Relaxed structures from a DFT study of the reaction Ge2H6(g) → Ge2H5* + H* (dissociative adsorption) at the two atoms of one dimer (bare Si and bare Si) on otherwise Cl-covered Si(001)-2×1

They can include metastable forms, forms that only their symmetry keeps from distorting, and reference structures, such as a clean host or a free molecule. Many lattices were held, and may come from another functional. Learned potentials proposed many of the starting structures, and made any amorphous part.

A slab (14 Cl, 2 Ge, 38 H and 112 Si atoms), relaxed in r2SCAN+rVV10 with the first 64 atoms held:
166
Lattice="15.3748 0 0 0 15.3748 0 0 0 27.5" pbc="T T F"
H 1.922 0.789 6
H 5.766 0.789 6
H 9.609 0.789 6
H 13.453 0.789 6
H 1.922 3.055 6
H 5.766 3.055 6
H 9.609 3.055 6
H 13.453 3.055 6
H 1.922 4.633 6
H 5.766 4.633 6
H 9.609 4.633 6
H 13.453 4.633 6
H 1.922 6.899 6
H 5.766 6.899 6
H 9.609 6.899 6
H 13.453 6.899 6
H 1.922 8.476 6
H 5.766 8.476 6
H 9.609 8.476 6
H 13.453 8.476 6
H 1.922 10.742 6
H 5.766 10.742 6
H 9.609 10.742 6
H 13.453 10.742 6
H 1.922 12.32 6
H 5.766 12.32 6
H 9.609 12.32 6
H 13.453 12.32 6
H 1.922 14.586 6
H 5.766 14.586 6
H 9.609 14.586 6
H 13.453 14.586 6
Si 1.922 1.922 6.968
Si 5.766 1.922 6.968
Si 9.609 1.922 6.968
Si 13.453 1.922 6.968
Si 1.922 5.766 6.968
Si 5.766 5.766 6.968
Si 9.609 5.766 6.968
Si 13.453 5.766 6.968
Si 1.922 9.609 6.968
Si 5.766 9.609 6.968
Si 9.609 9.609 6.968
Si 13.453 9.609 6.968
Si 1.922 13.453 6.968
Si 5.766 13.453 6.968
Si 9.609 13.453 6.968
Si 13.453 13.453 6.968
Si 0 1.922 8.327
Si 3.844 1.922 8.327
Si 7.687 1.922 8.327
Si 11.531 1.922 8.327
Si 0 5.766 8.327
Si 3.844 5.766 8.327
Si 7.687 5.766 8.327
Si 11.531 5.766 8.327
Si 0 9.609 8.327
Si 3.844 9.609 8.327
Si 7.687 9.609 8.327
Si 11.531 9.609 8.327
Si 0 13.453 8.327
Si 3.844 13.453 8.327
Si 7.687 13.453 8.327
Si 11.531 13.453 8.327
Si 3.877 0 9.684
Si 7.662 0 9.685
Si 11.562 0 9.685
Si 15.344 0 9.683
Si 3.876 3.844 9.685
Si 7.656 3.841 9.678
Si 11.562 3.842 9.683
Si 15.338 3.844 9.684
Si 3.874 7.687 9.682
Si 7.665 7.688 9.681
Si 11.566 7.687 9.683
Si 15.34 7.688 9.682
Si 3.876 11.531 9.685
Si 7.657 11.533 9.678
Si 11.564 11.533 9.681
Si 15.339 11.53 9.685
Si 1.923 0 10.96
Si 9.612 0.001 10.969
Si 1.919 3.842 10.957
Si 9.605 3.839 10.954
Si 1.92 7.687 10.956
Si 9.614 7.687 10.962
Si 1.92 11.532 10.958
Si 9.608 11.537 10.951
Si 5.771 0.001 11.118
Si 13.454 0 11.119
Si 5.773 3.845 11.118
Si 13.449 3.85 11.124
Si 5.772 7.687 11.108
Si 13.455 7.687 11.121
Si 5.772 11.53 11.117
Si 13.449 11.523 11.125
Si 1.922 1.922 12.281
Si 9.615 1.926 12.287
Si 1.917 5.764 12.274
Si 9.643 5.758 12.273
Si 1.919 9.61 12.277
Si 9.647 9.62 12.269
Si 9.617 13.45 12.284
Si 1.923 13.452 12.281
Si 5.774 1.923 12.516
Si 13.455 1.923 12.513
Si 5.779 5.774 12.511
Si 13.428 5.77 12.525
Si 5.777 9.602 12.51
Si 13.427 9.603 12.527
Si 5.772 13.452 12.514
Si 13.454 13.45 12.513
Si 3.755 5.76 13.744
Si 3.756 9.611 13.749
Si 7.807 9.616 13.742
Si 0.096 1.922 13.765
Si 3.755 1.921 13.757
Si 7.787 1.925 13.772
Si 11.445 1.932 13.77
Si 0.085 5.765 13.755
Si 7.805 5.762 13.755
Si 11.42 5.856 13.791
Si 11.419 9.514 13.796
Si 0.085 9.608 13.754
Si 11.444 13.44 13.77
Si 0.095 13.452 13.764
Si 3.755 13.452 13.759
Si 7.787 13.455 13.766
Si 8.692 7.692 14.776
Si 3.128 7.683 14.938
Si 0.72 -0.001 14.976
Si 3.138 -0.001 14.968
Si 8.415 0 14.98
Si 10.833 -0.001 14.97
Si 0.717 3.848 14.97
Si 3.136 3.844 14.963
Si 8.432 3.851 14.965
Si 10.852 3.884 14.954
Si 0.711 7.687 14.964
Si 0.714 11.526 14.969
Si 3.133 11.528 14.965
Si 8.427 11.528 14.954
Si 10.847 11.489 14.955
Si 11.03 7.682 15.274
H 7.811 7.733 16.264
Cl 0.031 -0.001 16.916
Cl 0.028 3.846 16.911
Cl 3.855 3.848 16.897
Cl 7.7 3.911 16.903
Cl 11.522 3.888 16.91
Cl 0.026 7.691 16.907
Cl 3.861 7.665 16.875
Cl 0.019 11.53 16.908
Cl 3.844 11.519 16.903
Cl 7.672 11.485 16.888
Cl 11.505 11.487 16.916
Cl 3.859 15.372 16.898
Cl 7.723 15.373 16.922
Cl 11.546 15.373 16.903
H 9.384 9.012 17.695
Ge 8.43 7.832 17.795
H 9.174 6.509 17.913
H 5.715 9.358 18.741
Ge 6.512 8.16 19.226
H 5.679 6.891 19.273
H 7.128 8.443 20.593

A slab (14 Cl, 2 Ge, 38 H and 112 Si atoms), relaxed in r2SCAN+rVV10 with the first 64 atoms held:
166
Lattice="15.3748 0 0 0 15.3748 0 0 0 27.5" pbc="T T F"
H 1.922 0.789 6
H 5.766 0.789 6
H 9.609 0.789 6
H 13.453 0.789 6
H 1.922 3.055 6
H 5.766 3.055 6
H 9.609 3.055 6
H 13.453 3.055 6
H 1.922 4.633 6
H 5.766 4.633 6
H 9.609 4.633 6
H 13.453 4.633 6
H 1.922 6.899 6
H 5.766 6.899 6
H 9.609 6.899 6
H 13.453 6.899 6
H 1.922 8.476 6
H 5.766 8.476 6
H 9.609 8.476 6
H 13.453 8.476 6
H 1.922 10.742 6
H 5.766 10.742 6
H 9.609 10.742 6
H 13.453 10.742 6
H 1.922 12.32 6
H 5.766 12.32 6
H 9.609 12.32 6
H 13.453 12.32 6
H 1.922 14.586 6
H 5.766 14.586 6
H 9.609 14.586 6
H 13.453 14.586 6
Si 1.922 1.922 6.968
Si 5.766 1.922 6.968
Si 9.609 1.922 6.968
Si 13.453 1.922 6.968
Si 1.922 5.766 6.968
Si 5.766 5.766 6.968
Si 9.609 5.766 6.968
Si 13.453 5.766 6.968
Si 1.922 9.609 6.968
Si 5.766 9.609 6.968
Si 9.609 9.609 6.968
Si 13.453 9.609 6.968
Si 1.922 13.453 6.968
Si 5.766 13.453 6.968
Si 9.609 13.453 6.968
Si 13.453 13.453 6.968
Si 0 1.922 8.327
Si 3.844 1.922 8.327
Si 7.687 1.922 8.327
Si 11.531 1.922 8.327
Si 0 5.766 8.327
Si 3.844 5.766 8.327
Si 7.687 5.766 8.327
Si 11.531 5.766 8.327
Si 0 9.609 8.327
Si 3.844 9.609 8.327
Si 7.687 9.609 8.327
Si 11.531 9.609 8.327
Si 0 13.453 8.327
Si 3.844 13.453 8.327
Si 7.687 13.453 8.327
Si 11.531 13.453 8.327
Si 3.873 0 9.683
Si 7.655 0 9.681
Si 11.56 0 9.683
Si 15.344 0 9.683
Si 3.875 3.844 9.683
Si 7.658 3.842 9.681
Si 11.562 3.843 9.683
Si 15.341 3.845 9.685
Si 3.875 7.687 9.681
Si 7.662 7.687 9.684
Si 11.563 7.687 9.683
Si 15.342 7.687 9.685
Si 3.875 11.531 9.683
Si 7.658 11.532 9.681
Si 11.562 11.531 9.683
Si 15.341 11.53 9.685
Si 1.921 0 10.962
Si 9.605 0 10.96
Si 1.921 3.843 10.96
Si 9.609 3.842 10.959
Si 1.922 7.688 10.96
Si 9.615 7.687 10.966
Si 1.921 11.532 10.96
Si 9.609 11.531 10.958
Si 5.764 0 11.115
Si 13.452 0 11.116
Si 5.769 3.843 11.115
Si 13.45 3.849 11.123
Si 5.767 7.687 11.112
Si 13.451 7.687 11.122
Si 5.769 11.531 11.115
Si 13.45 11.526 11.123
Si 1.921 1.922 12.283
Si 9.605 1.921 12.28
Si 1.922 5.765 12.28
Si 9.617 5.759 12.28
Si 1.923 9.61 12.28
Si 9.617 9.614 12.28
Si 1.921 13.453 12.283
Si 9.604 13.452 12.279
Si 5.764 1.921 12.511
Si 13.451 1.922 12.512
Si 5.776 5.767 12.509
Si 13.443 5.77 12.527
Si 5.777 9.607 12.509
Si 13.444 9.604 12.527
Si 5.764 13.453 12.511
Si 13.451 13.452 12.511
Si 0.091 1.922 13.763
Si 3.75 1.921 13.763
Si 7.776 1.922 13.764
Si 11.434 1.92 13.758
Si 0.095 5.767 13.764
Si 3.759 5.76 13.752
Si 7.793 5.781 13.757
Si 11.424 5.784 13.783
Si 0.095 9.606 13.764
Si 3.759 9.615 13.752
Si 7.794 9.593 13.756
Si 11.425 9.59 13.783
Si 0.091 13.452 13.762
Si 3.75 13.453 13.763
Si 7.776 13.452 13.763
Si 11.434 13.455 13.756
Si 0.71 -0.001 14.973
Si 3.129 0 14.975
Si 8.397 -0.001 14.973
Si 10.816 -0.001 14.971
Si 0.713 3.844 14.973
Si 3.132 3.845 14.973
Si 10.808 3.84 14.965
Si 8.392 3.854 14.96
Si 0.743 7.687 14.968
Si 3.158 7.687 14.956
Si 8.412 7.687 14.996
Si 10.827 7.687 15.05
Si 0.713 11.529 14.973
Si 3.132 11.53 14.973
Si 8.393 11.52 14.959
Si 10.809 11.535 14.965
H 7.837 7.687 16.368
Cl 0.006 -0.001 16.907
Cl 3.825 0.001 16.912
Cl 0.007 3.844 16.907
Cl 3.83 3.846 16.909
Cl 11.457 3.787 16.924
Cl 7.69 3.899 16.899
Cl 0.107 7.686 16.928
Cl 3.894 7.688 16.882
Cl 0.005 11.527 16.907
Cl 3.83 11.53 16.909
Cl 7.691 11.471 16.898
Cl 11.461 11.592 16.922
Cl 7.69 15.373 16.906
Cl 11.527 15.373 16.902
Ge 11.709 7.683 17.281
H 12.593 6.45 17.444
H 12.58 8.926 17.449
H 9.048 6.423 18.66
H 9.042 8.911 18.67
Ge 9.904 7.668 18.873
H 10.461 7.665 20.294

A slab (14 Cl, 2 Ge, 38 H and 112 Si atoms), relaxed in r2SCAN+rVV10 with the first 64 atoms held:
166
Lattice="15.3748 0 0 0 15.3748 0 0 0 27.5" pbc="T T F"
H 1.922 0.789 6
H 5.766 0.789 6
H 9.609 0.789 6
H 13.453 0.789 6
H 1.922 3.055 6
H 5.766 3.055 6
H 9.609 3.055 6
H 13.453 3.055 6
H 1.922 4.633 6
H 5.766 4.633 6
H 9.609 4.633 6
H 13.453 4.633 6
H 1.922 6.899 6
H 5.766 6.899 6
H 9.609 6.899 6
H 13.453 6.899 6
H 1.922 8.476 6
H 5.766 8.476 6
H 9.609 8.476 6
H 13.453 8.476 6
H 1.922 10.742 6
H 5.766 10.742 6
H 9.609 10.742 6
H 13.453 10.742 6
H 1.922 12.32 6
H 5.766 12.32 6
H 9.609 12.32 6
H 13.453 12.32 6
H 1.922 14.586 6
H 5.766 14.586 6
H 9.609 14.586 6
H 13.453 14.586 6
Si 1.922 1.922 6.968
Si 5.766 1.922 6.968
Si 9.609 1.922 6.968
Si 13.453 1.922 6.968
Si 1.922 5.766 6.968
Si 5.766 5.766 6.968
Si 9.609 5.766 6.968
Si 13.453 5.766 6.968
Si 1.922 9.609 6.968
Si 5.766 9.609 6.968
Si 9.609 9.609 6.968
Si 13.453 9.609 6.968
Si 1.922 13.453 6.968
Si 5.766 13.453 6.968
Si 9.609 13.453 6.968
Si 13.453 13.453 6.968
Si 0 1.922 8.327
Si 3.844 1.922 8.327
Si 7.687 1.922 8.327
Si 11.531 1.922 8.327
Si 0 5.766 8.327
Si 3.844 5.766 8.327
Si 7.687 5.766 8.327
Si 11.531 5.766 8.327
Si 0 9.609 8.327
Si 3.844 9.609 8.327
Si 7.687 9.609 8.327
Si 11.531 9.609 8.327
Si 0 13.453 8.327
Si 3.844 13.453 8.327
Si 7.687 13.453 8.327
Si 11.531 13.453 8.327
Si 3.876 0 9.684
Si 7.66 0 9.684
Si 11.562 0 9.683
Si 15.346 0 9.682
Si 3.874 3.844 9.684
Si 7.656 3.842 9.679
Si 11.562 3.842 9.682
Si 15.337 3.846 9.687
Si 3.874 7.687 9.683
Si 7.664 7.687 9.682
Si 11.563 7.687 9.684
Si 15.34 7.688 9.682
Si 3.873 11.531 9.684
Si 7.656 11.533 9.679
Si 11.562 11.532 9.682
Si 15.337 11.529 9.687
Si 1.923 0 10.961
Si 9.612 -0.001 10.965
Si 1.919 3.843 10.959
Si 9.606 3.839 10.954
Si 1.92 7.688 10.957
Si 9.612 7.687 10.964
Si 1.919 11.532 10.959
Si 9.606 11.536 10.953
Si 5.769 0 11.118
Si 13.455 -0.001 11.114
Si 5.768 3.844 11.117
Si 13.445 3.855 11.128
Si 5.77 7.687 11.11
Si 13.454 7.688 11.121
Si 5.768 11.531 11.116
Si 13.445 11.52 11.128
Si 1.923 1.923 12.282
Si 9.615 1.923 12.281
Si 1.917 5.766 12.278
Si 9.642 5.756 12.275
Si 1.916 9.609 12.278
Si 9.643 9.618 12.273
Si 1.923 13.453 12.282
Si 9.616 13.451 12.283
Si 5.77 1.923 12.516
Si 13.454 1.922 12.509
Si 5.772 5.771 12.511
Si 13.422 5.777 12.531
Si 5.771 9.604 12.51
Si 13.421 9.598 12.532
Si 5.769 13.452 12.515
Si 13.453 13.452 12.51
Si 7.798 5.752 13.749
Si 7.798 9.622 13.744
Si 0.093 1.923 13.762
Si 3.753 1.922 13.762
Si 7.787 1.922 13.765
Si 11.445 1.927 13.762
Si 0.083 5.767 13.755
Si 3.752 5.765 13.753
Si 11.413 5.867 13.804
Si 11.411 9.509 13.804
Si 0.082 9.608 13.755
Si 3.751 9.611 13.754
Si 11.445 13.445 13.767
Si 0.093 13.452 13.762
Si 3.753 13.454 13.762
Si 7.786 13.452 13.764
Si 8.666 7.689 14.763
Si 10.863 3.879 14.943
Si 10.856 11.493 14.949
Si 0.713 0 14.972
Si 3.131 0.001 14.973
Si 8.409 0 14.974
Si 10.827 0 14.972
Si 0.712 3.849 14.969
Si 3.131 3.846 14.967
Si 8.447 3.843 14.957
Si 0.706 7.688 14.965
Si 3.123 7.688 14.955
Si 0.711 11.527 14.969
Si 3.13 11.53 14.968
Si 8.44 11.53 14.956
Si 10.992 7.688 15.296
H 7.781 7.706 16.226
Cl 0.012 0.001 16.908
Cl 3.834 0.001 16.91
Cl 7.7 -0.001 16.909
Cl 11.524 -0.001 16.911
Cl 0.019 3.845 16.909
Cl 3.849 3.857 16.902
Cl 7.777 3.868 16.918
Cl 11.542 3.862 16.896
Cl 0 7.687 16.902
Cl 3.84 7.691 16.898
Cl 0.015 11.53 16.908
Cl 3.843 11.521 16.904
Cl 7.749 11.497 16.909
Cl 11.522 11.493 16.906
Ge 7.498 7.642 17.844
H 6.603 6.413 17.902
H 6.693 8.925 18.007
H 10.362 6.27 18.475
H 10.41 8.794 18.646
Ge 9.636 7.521 18.934
H 9.278 7.429 20.417

A slab (14 Cl, 2 Ge, 38 H and 112 Si atoms), relaxed in r2SCAN+rVV10 with the first 64 atoms held:
166
Lattice="15.3748 0 0 0 15.3748 0 0 0 27.5" pbc="T T F"
H 1.922 0.789 6
H 5.766 0.789 6
H 9.609 0.789 6
H 13.453 0.789 6
H 1.922 3.055 6
H 5.766 3.055 6
H 9.609 3.055 6
H 13.453 3.055 6
H 1.922 4.633 6
H 5.766 4.633 6
H 9.609 4.633 6
H 13.453 4.633 6
H 1.922 6.899 6
H 5.766 6.899 6
H 9.609 6.899 6
H 13.453 6.899 6
H 1.922 8.476 6
H 5.766 8.476 6
H 9.609 8.476 6
H 13.453 8.476 6
H 1.922 10.742 6
H 5.766 10.742 6
H 9.609 10.742 6
H 13.453 10.742 6
H 1.922 12.32 6
H 5.766 12.32 6
H 9.609 12.32 6
H 13.453 12.32 6
H 1.922 14.586 6
H 5.766 14.586 6
H 9.609 14.586 6
H 13.453 14.586 6
Si 1.922 1.922 6.968
Si 5.766 1.922 6.968
Si 9.609 1.922 6.968
Si 13.453 1.922 6.968
Si 1.922 5.766 6.968
Si 5.766 5.766 6.968
Si 9.609 5.766 6.968
Si 13.453 5.766 6.968
Si 1.922 9.609 6.968
Si 5.766 9.609 6.968
Si 9.609 9.609 6.968
Si 13.453 9.609 6.968
Si 1.922 13.453 6.968
Si 5.766 13.453 6.968
Si 9.609 13.453 6.968
Si 13.453 13.453 6.968
Si 0 1.922 8.327
Si 3.844 1.922 8.327
Si 7.687 1.922 8.327
Si 11.531 1.922 8.327
Si 0 5.766 8.327
Si 3.844 5.766 8.327
Si 7.687 5.766 8.327
Si 11.531 5.766 8.327
Si 0 9.609 8.327
Si 3.844 9.609 8.327
Si 7.687 9.609 8.327
Si 11.531 9.609 8.327
Si 0 13.453 8.327
Si 3.844 13.453 8.327
Si 7.687 13.453 8.327
Si 11.531 13.453 8.327
Si 3.876 0 9.684
Si 7.66 0 9.684
Si 11.562 0 9.683
Si 15.346 0 9.682
Si 3.874 3.844 9.684
Si 7.655 3.842 9.679
Si 11.562 3.842 9.682
Si 15.337 3.846 9.687
Si 3.874 7.687 9.683
Si 7.664 7.687 9.682
Si 11.564 7.687 9.684
Si 15.34 7.687 9.682
Si 3.873 11.531 9.684
Si 7.656 11.533 9.679
Si 11.562 11.532 9.682
Si 15.337 11.529 9.687
Si 1.923 0 10.961
Si 9.612 0 10.965
Si 1.919 3.843 10.959
Si 9.606 3.839 10.953
Si 1.92 7.687 10.957
Si 9.612 7.687 10.964
Si 1.919 11.532 10.959
Si 9.607 11.536 10.953
Si 5.769 0 11.118
Si 13.455 0 11.114
Si 5.768 3.844 11.116
Si 13.445 3.855 11.128
Si 5.77 7.687 11.11
Si 13.454 7.687 11.121
Si 5.768 11.531 11.116
Si 13.445 11.52 11.128
Si 1.923 1.922 12.282
Si 9.615 1.923 12.282
Si 1.916 5.766 12.278
Si 9.643 5.757 12.274
Si 1.916 9.609 12.279
Si 9.643 9.618 12.273
Si 1.923 13.452 12.282
Si 9.616 13.451 12.282
Si 5.77 1.923 12.515
Si 13.454 1.922 12.509
Si 5.772 5.771 12.51
Si 13.421 5.777 12.532
Si 5.771 9.604 12.51
Si 13.421 9.598 12.532
Si 5.77 13.451 12.515
Si 13.454 13.452 12.51
Si 7.798 5.752 13.746
Si 7.798 9.623 13.744
Si 0.093 1.922 13.762
Si 3.753 1.922 13.762
Si 7.787 1.922 13.765
Si 11.445 1.928 13.764
Si 0.082 5.767 13.756
Si 3.751 5.765 13.754
Si 11.412 5.866 13.805
Si 11.412 9.509 13.804
Si 0.082 9.608 13.756
Si 3.751 9.61 13.754
Si 11.445 13.446 13.765
Si 0.093 13.452 13.762
Si 3.753 13.453 13.762
Si 7.786 13.453 13.764
Si 8.667 7.688 14.762
Si 10.859 3.88 14.946
Si 10.857 11.494 14.947
Si 0.713 0 14.973
Si 3.131 0 14.973
Si 8.409 0 14.973
Si 10.827 0 14.972
Si 0.712 3.848 14.969
Si 3.131 3.846 14.968
Si 8.444 3.843 14.957
Si 0.705 7.687 14.967
Si 3.123 7.687 14.956
Si 0.712 11.526 14.97
Si 3.131 11.529 14.968
Si 8.442 11.531 14.955
Si 10.991 7.688 15.296
H 7.78 7.698 16.225
Cl 0.014 0 16.909
Cl 3.835 0 16.909
Cl 7.701 0 16.909
Cl 11.525 0 16.91
Cl 0.015 3.844 16.908
Cl 3.848 3.856 16.902
Cl 7.761 3.872 16.913
Cl 11.532 3.866 16.901
Cl 0 7.686 16.904
Cl 3.84 7.688 16.899
Cl 0.017 11.53 16.909
Cl 3.846 11.518 16.903
Cl 7.754 11.5 16.909
Cl 11.528 11.5 16.903
Ge 7.501 7.672 17.844
H 6.627 6.429 17.933
H 6.675 8.943 17.979
H 10.374 6.343 18.516
H 10.408 8.872 18.601
Ge 9.642 7.605 18.933
H 9.285 7.561 20.418

A slab (14 Cl, 2 Ge, 38 H and 112 Si atoms), relaxed in r2SCAN+rVV10 with the first 64 atoms held:
166
Lattice="15.3748 0 0 0 15.3748 0 0 0 27.5" pbc="T T F"
H 1.922 0.789 6
H 5.766 0.789 6
H 9.609 0.789 6
H 13.453 0.789 6
H 1.922 3.055 6
H 5.766 3.055 6
H 9.609 3.055 6
H 13.453 3.055 6
H 1.922 4.633 6
H 5.766 4.633 6
H 9.609 4.633 6
H 13.453 4.633 6
H 1.922 6.899 6
H 5.766 6.899 6
H 9.609 6.899 6
H 13.453 6.899 6
H 1.922 8.476 6
H 5.766 8.476 6
H 9.609 8.476 6
H 13.453 8.476 6
H 1.922 10.742 6
H 5.766 10.742 6
H 9.609 10.742 6
H 13.453 10.742 6
H 1.922 12.32 6
H 5.766 12.32 6
H 9.609 12.32 6
H 13.453 12.32 6
H 1.922 14.586 6
H 5.766 14.586 6
H 9.609 14.586 6
H 13.453 14.586 6
Si 1.922 1.922 6.968
Si 5.766 1.922 6.968
Si 9.609 1.922 6.968
Si 13.453 1.922 6.968
Si 1.922 5.766 6.968
Si 5.766 5.766 6.968
Si 9.609 5.766 6.968
Si 13.453 5.766 6.968
Si 1.922 9.609 6.968
Si 5.766 9.609 6.968
Si 9.609 9.609 6.968
Si 13.453 9.609 6.968
Si 1.922 13.453 6.968
Si 5.766 13.453 6.968
Si 9.609 13.453 6.968
Si 13.453 13.453 6.968
Si 0 1.922 8.327
Si 3.844 1.922 8.327
Si 7.687 1.922 8.327
Si 11.531 1.922 8.327
Si 0 5.766 8.327
Si 3.844 5.766 8.327
Si 7.687 5.766 8.327
Si 11.531 5.766 8.327
Si 0 9.609 8.327
Si 3.844 9.609 8.327
Si 7.687 9.609 8.327
Si 11.531 9.609 8.327
Si 0 13.453 8.327
Si 3.844 13.453 8.327
Si 7.687 13.453 8.327
Si 11.531 13.453 8.327
Si 3.877 0 9.684
Si 7.662 0 9.685
Si 11.562 0 9.685
Si 15.345 0 9.683
Si 3.876 3.844 9.685
Si 7.656 3.841 9.678
Si 11.564 3.842 9.681
Si 15.339 3.844 9.685
Si 3.875 7.687 9.682
Si 7.665 7.687 9.681
Si 11.565 7.688 9.683
Si 15.34 7.687 9.682
Si 3.875 11.53 9.685
Si 7.656 11.534 9.678
Si 11.561 11.532 9.683
Si 15.338 11.531 9.684
Si 1.923 0.001 10.961
Si 9.613 -0.001 10.969
Si 1.92 3.843 10.958
Si 9.608 3.837 10.95
Si 1.92 7.687 10.956
Si 9.614 7.687 10.962
Si 1.919 11.533 10.957
Si 9.604 11.535 10.954
Si 5.77 0 11.117
Si 13.454 0.001 11.119
Si 5.771 3.844 11.117
Si 13.449 3.852 11.125
Si 5.771 7.687 11.109
Si 13.455 7.688 11.121
Si 5.771 11.53 11.118
Si 13.449 11.524 11.124
Si 1.924 1.923 12.283
Si 9.617 1.925 12.285
Si 1.918 5.766 12.277
Si 9.648 5.755 12.269
Si 1.917 9.61 12.275
Si 9.642 9.616 12.274
Si 9.616 13.449 12.286
Si 1.923 13.453 12.281
Si 5.772 1.922 12.514
Si 13.454 1.924 12.513
Si 5.777 5.773 12.511
Si 13.427 5.772 12.527
Si 5.778 9.601 12.513
Si 13.429 9.604 12.525
Si 5.772 13.452 12.515
Si 13.454 13.452 12.513
Si 3.755 5.763 13.749
Si 7.808 5.757 13.743
Si 3.753 9.613 13.746
Si 0.095 1.922 13.763
Si 3.755 1.922 13.761
Si 7.787 1.921 13.766
Si 11.444 1.935 13.771
Si 0.085 5.768 13.755
Si 11.419 5.862 13.796
Si 11.421 9.519 13.79
Si 0.085 9.608 13.756
Si 7.803 9.613 13.757
Si 11.444 13.443 13.771
Si 0.095 13.453 13.763
Si 3.755 13.453 13.759
Si 7.786 13.451 13.768
Si 8.692 7.682 14.777
Si 3.129 7.69 14.943
Si 0.717 0 14.974
Si 3.135 0 14.971
Si 8.412 -0.001 14.976
Si 10.83 0.001 14.972
Si 0.714 3.849 14.969
Si 3.132 3.847 14.966
Si 8.429 3.847 14.955
Si 10.848 3.887 14.955
Si 0.711 7.688 14.967
Si 0.715 11.527 14.969
Si 3.133 11.53 14.964
Si 8.431 11.526 14.963
Si 10.85 11.491 14.954
Si 11.031 7.694 15.273
H 7.816 7.629 16.271
Cl 0.024 0 16.913
Cl 7.709 -0.001 16.915
Cl 11.539 0.003 16.906
Cl 0.021 3.845 16.909
Cl 3.838 3.857 16.905
Cl 7.679 3.896 16.891
Cl 11.506 3.891 16.916
Cl 0.019 7.687 16.909
Cl 3.873 7.703 16.876
Cl 0.022 11.529 16.909
Cl 3.849 11.522 16.898
Cl 7.701 11.473 16.902
Cl 11.513 11.487 16.912
Cl 3.849 15.372 16.904
H 9.419 6.374 17.688
Ge 8.451 7.541 17.796
H 9.18 8.874 17.902
H 5.767 5.989 18.783
Ge 6.559 7.193 19.257
H 5.714 8.454 19.309
H 7.198 6.92 20.616
